Relaxed structures: As3Se4

In a sheet of As3Se4, one As atom in 12 (site 1 of 2) was replaced by Si, Ge or Sb. All runs used one cell of 28 atoms, in which the atoms and the in-plane lattice relaxed.

A sheet of As3Se4, relaxed in r2SCAN:
28
Lattice="7.8104 0 0 -3.9052 6.764 0 0 0 22.5054" pbc="T T F"
Se 0 0 6.577
Se 3.905 0 6.577
Se -1.953 3.382 6.577
Se 1.953 3.382 6.577
As 0 2.255 7.879
As 3.905 2.255 7.879
As -1.953 5.637 7.879
As 1.953 5.637 7.879
Se 1.953 1.127 9.707
Se 5.858 1.127 9.707
Se 0 4.509 9.707
Se 3.905 4.509 9.707
As 0 0 11.253
As 3.905 0 11.253
As -1.953 3.382 11.253
As 1.953 3.382 11.253
Se 0 2.255 12.798
Se 3.905 2.255 12.798
Se -1.953 5.637 12.798
Se 1.953 5.637 12.798
As 1.953 1.127 14.626
As 5.858 1.127 14.626
As 0 4.509 14.626
As 3.905 4.509 14.626
Se 0 0 15.928
Se 3.905 0 15.928
Se -1.953 3.382 15.928
Se 1.953 3.382 15.928

A sheet of As3Se4, relaxed in PBEsol:
28
Lattice="7.7442 0 0 -3.8721 6.7067 0 0 0 22.5054" pbc="T T F"
Se 0 0 6.627
Se 3.872 0 6.627
Se -1.936 3.353 6.627
Se 1.936 3.353 6.627
As 0 2.236 7.939
As 3.872 2.236 7.939
As -1.936 5.589 7.939
As 1.936 5.589 7.939
Se 1.936 1.118 9.716
Se 5.808 1.118 9.716
Se 0 4.471 9.716
Se 3.872 4.471 9.716
As 0 0 11.253
As 3.872 0 11.253
As -1.936 3.353 11.253
As 1.936 3.353 11.253
Se 0 2.236 12.789
Se 3.872 2.236 12.789
Se -1.936 5.589 12.789
Se 1.936 5.589 12.789
As 1.936 1.118 14.567
As 5.808 1.118 14.567
As 0 4.471 14.567
As 3.872 4.471 14.567
Se 0 0 15.878
Se 3.872 0 15.878
Se -1.936 3.353 15.878
Se 1.936 3.353 15.878

A sheet of As3Se4, relaxed in HSE06:
28
Lattice="7.7763 0 0 -3.8882 6.7345 0 0 0 22.5054" pbc="T T F"
Se 0 0 6.612
Se 3.888 0 6.612
Se -1.944 3.367 6.612
Se 1.944 3.367 6.612
As 0 2.245 7.9
As 3.888 2.245 7.9
As -1.944 5.612 7.9
As 1.944 5.612 7.9
Se 1.944 1.122 9.719
Se 5.832 1.122 9.719
Se 0 4.49 9.719
Se 3.888 4.49 9.719
As 0 0 11.253
As 3.888 0 11.253
As -1.944 3.367 11.253
As 1.944 3.367 11.253
Se 0 2.245 12.786
Se 3.888 2.245 12.786
Se -1.944 5.612 12.786
Se 1.944 5.612 12.786
As 1.944 1.122 14.605
As 5.832 1.122 14.605
As 0 4.49 14.605
As 3.888 4.49 14.605
Se 0 0 15.893
Se 3.888 0 15.893
Se -1.944 3.367 15.893
Se 1.944 3.367 15.893

Sb substituting for As (site 1 of 2) in a sheet of As3Se4, 1 in 12, relaxed in r2SCAN:
28
Lattice="7.8563 0 0 -3.9282 6.8038 0 0 0 22.5054" pbc="T T F"
Se -1.934 3.419 6.529
Se 1.934 3.419 6.529
Se 0 6.769 6.529
Se 0 0 6.576
As 0 2.283 7.841
As 3.928 2.268 7.777
As -1.951 5.662 7.841
As 1.951 5.662 7.841
Se 2.031 1.172 9.651
Se 5.826 1.172 9.651
Se 0 4.536 9.702
Se 3.928 4.459 9.651
Sb 0 0 11.253
As 3.928 0 11.253
As -1.964 3.402 11.253
As 1.964 3.402 11.253
Se 3.928 2.268 12.803
Se 0 2.345 12.854
Se -1.898 5.631 12.854
Se 1.898 5.631 12.854
As 1.977 1.141 14.665
As 5.879 1.141 14.665
As 0 4.536 14.728
As 3.928 4.521 14.665
Se 0 0 15.93
Se 3.928 0.035 15.976
Se 1.994 3.385 15.976
Se 5.862 3.385 15.976

Sb substituting for As (site 1 of 2) in a sheet of As3Se4, 1 in 12, relaxed in PBEsol:
28
Lattice="7.7869 0 0 -3.8934 6.7436 0 0 0 22.5054" pbc="T T F"
Se 0 0 6.636
Se -1.909 3.393 6.58
Se 1.909 3.393 6.58
Se 0 6.7 6.58
As 3.893 2.248 7.817
As 0 2.262 7.913
As -1.935 5.613 7.913
As 1.935 5.613 7.913
Se 2.02 1.166 9.655
Se 5.767 1.166 9.655
Se 3.893 4.412 9.655
Se 0 4.496 9.714
Sb 0 0 11.253
As 3.893 0 11.253
As -1.947 3.372 11.253
As 1.947 3.372 11.253
Se 3.893 2.248 12.792
Se 0 2.332 12.85
Se -1.874 5.578 12.85
Se 1.874 5.578 12.85
As 1.959 1.131 14.593
As 5.828 1.131 14.593
As 3.893 4.482 14.593
As 0 4.496 14.688
Se 0 0 15.87
Se 3.893 0.043 15.926
Se 1.984 3.35 15.926
Se 5.803 3.35 15.926

Sb substituting for As (site 1 of 2) in a sheet of As3Se4, 1 in 12, relaxed in HSE06:
28
Lattice="7.8253 0 0 -3.9126 6.7769 0 0 0 22.5054" pbc="T T F"
Se 0 0 6.614
Se -1.922 3.408 6.569
Se 1.922 3.408 6.569
Se 0 6.737 6.569
As 3.913 2.259 7.812
As 0 2.278 7.862
As -1.94 5.638 7.862
As 1.94 5.638 7.862
Se 2.03 1.172 9.665
Se 5.795 1.172 9.665
Se 3.913 4.433 9.665
Se 0 4.518 9.713
Sb 0 0 11.253
As 3.913 0 11.253
As -1.956 3.388 11.253
As 1.956 3.388 11.253
Se 0 2.344 12.841
Se 3.913 2.259 12.792
Se -1.883 5.605 12.841
Se 1.883 5.605 12.841
As 1.972 1.139 14.643
As 5.853 1.139 14.643
As 3.913 4.499 14.643
As 0 4.518 14.693
Se 0 0 15.891
Se 3.913 0.04 15.936
Se 1.991 3.368 15.936
Se 5.834 3.368 15.936
